Relaxed structures: Im-3m Na(100) on Pm-3m NdHg(110)

6 cells of Na(100) on 5 of NdHg(110), with [02-1] along [1-1-2]; the film is strained by +1.6% and −4.2% in the plane and +2.4% along its normal. The learned potential PET-MAD placed the film on the substrate, for up to three pairs of terminations. DFT then relaxed up to 6 Å on each side of the interface, with the rest of the substrate held and the rest of the film rigid, and the same atoms of each slab alone.

The interface (Hg25Na36Nd25), relaxed in r2SCAN+rVV10:
86
Lattice="-7.6001 5.3741 0 -3.8 -10.7481 0 0 0 38.4" pbc="T T F"
Nd -7.604 -5.392 6.978
Nd -3.804 -5.392 6.978
Nd -7.604 -0.018 6.978
Nd -3.804 -0.018 6.978
Nd -7.604 5.356 6.978
Hg -5.704 -8.079 7.223
Hg -9.504 -2.704 7.223
Hg -5.704 -2.704 7.223
Hg -1.904 -2.704 7.223
Hg -5.704 2.67 7.223
Hg -9.491 -5.376 9.674
Hg -5.691 -5.376 9.674
Hg -9.491 -0.002 9.674
Hg -5.691 -0.002 9.674
Hg -1.891 -0.002 9.674
Nd -3.799 -8.067 9.958
Nd -7.599 -2.693 9.958
Nd -3.799 -2.693 9.958
Nd -7.599 2.682 9.958
Nd -3.799 2.682 9.958
Hg -5.7 -8.061 12.683
Nd -7.6 -5.374 12.683
Nd -3.8 -5.374 12.683
Hg -9.5 -2.687 12.683
Hg -5.7 -2.687 12.683
Hg -1.9 -2.687 12.683
Nd -7.6 0 12.683
Nd -3.8 0 12.683
Nd 0 0 12.683
Hg -5.7 2.687 12.683
Hg -9.511 -5.352 15.31
Hg -5.682 -5.358 15.344
Nd -7.596 -2.673 15.349
Nd -3.804 -2.682 15.306
Hg -9.481 0.015 15.349
Hg -5.733 0.004 15.329
Hg -1.897 0 15.323
Nd -7.599 -8.052 15.394
Nd -3.824 -8.046 15.369
Nd -7.578 2.697 15.37
Nd -3.819 -10.733 17.95
Nd -7.591 -5.381 17.914
Hg -1.978 -2.65 17.946
Nd -3.856 0.031 17.92
Nd -3.744 -5.372 17.989
Hg -9.461 -2.678 17.977
Hg -5.652 -2.7 17.992
Nd -7.603 0.043 18.034
Hg -5.677 -8.025 18.197
Hg -5.73 2.705 18.15
Na -7.377 -2.692 20.539
Na -8.265 2.911 20.643
Na -3.114 -8.532 20.76
Na -3.985 -2.498 20.838
Na -2.521 1.194 20.932
Na -8.895 -6.816 20.996
Na -5.513 -5.867 21.035
Na -5.897 0.566 21.679
Na -9.557 -0.173 21.955
Na -0.222 -0.187 23.259
Na -7.909 -4.479 23.423
Na -5.987 -7.72 23.747
Na -4.577 -4.518 24.521
Na -3.49 -0.184 24.511
Na -6.941 -1.303 24.698
Na -8.745 2.028 24.714
Na -10.458 -2.724 24.847
Na -5.336 3.336 24.779
Na -5.946 -7.717 27.163
Na -2.146 -5.926 27.163
Na -7.846 -4.134 27.163
Na -4.046 -2.343 27.163
Na -0.246 -0.552 27.163
Na -5.946 1.24 27.163
Na -3.105 -8.623 29.291
Na -8.805 -6.832 29.291
Na -5.005 -5.041 29.291
Na -1.205 -3.249 29.291
Na -6.905 -1.458 29.291
Na -3.105 0.333 29.291
Na -5.954 -7.725 31.449
Na -2.154 -5.934 31.449
Na -7.854 -4.142 31.449
Na -4.054 -2.351 31.449
Na -0.254 -0.56 31.449
Na -5.954 1.232 31.449

The strained slab of Im-3m Na(100) alone (Na36), relaxed in r2SCAN+rVV10:
36
Lattice="-7.6001 5.3741 0 -3.8 -10.7481 0 0 0 24" pbc="T T F"
Na -3.072 -8.625 6.636
Na -8.787 -6.846 6.642
Na -4.983 -5.059 6.628
Na -6.877 -1.461 6.637
Na -1.186 -3.264 6.652
Na -3.075 0.335 6.652
Na -2.135 -5.945 8.845
Na -7.828 -4.152 8.84
Na -4.048 -2.361 8.844
Na -0.233 -0.567 8.849
Na -5.937 -7.724 8.857
Na -5.936 1.219 8.861
Na -3.078 -8.632 10.965
Na -8.786 -6.832 10.966
Na -4.977 -5.042 10.97
Na -1.186 -3.254 10.959
Na -6.892 -1.467 10.964
Na -3.082 0.323 10.962
Na -5.929 -7.731 13.086
Na -2.129 -5.94 13.086
Na -7.829 -4.149 13.086
Na -4.029 -2.357 13.086
Na -0.229 -0.566 13.086
Na -5.929 1.225 13.086
Na -3.088 -8.637 15.213
Na -8.788 -6.846 15.213
Na -4.988 -5.055 15.213
Na -1.188 -3.264 15.213
Na -6.888 -1.472 15.213
Na -3.088 0.319 15.213
Na -5.937 -7.739 17.371
Na -2.137 -5.948 17.371
Na -7.837 -4.157 17.371
Na -4.037 -2.365 17.371
Na -0.237 -0.574 17.371
Na -5.937 1.217 17.371
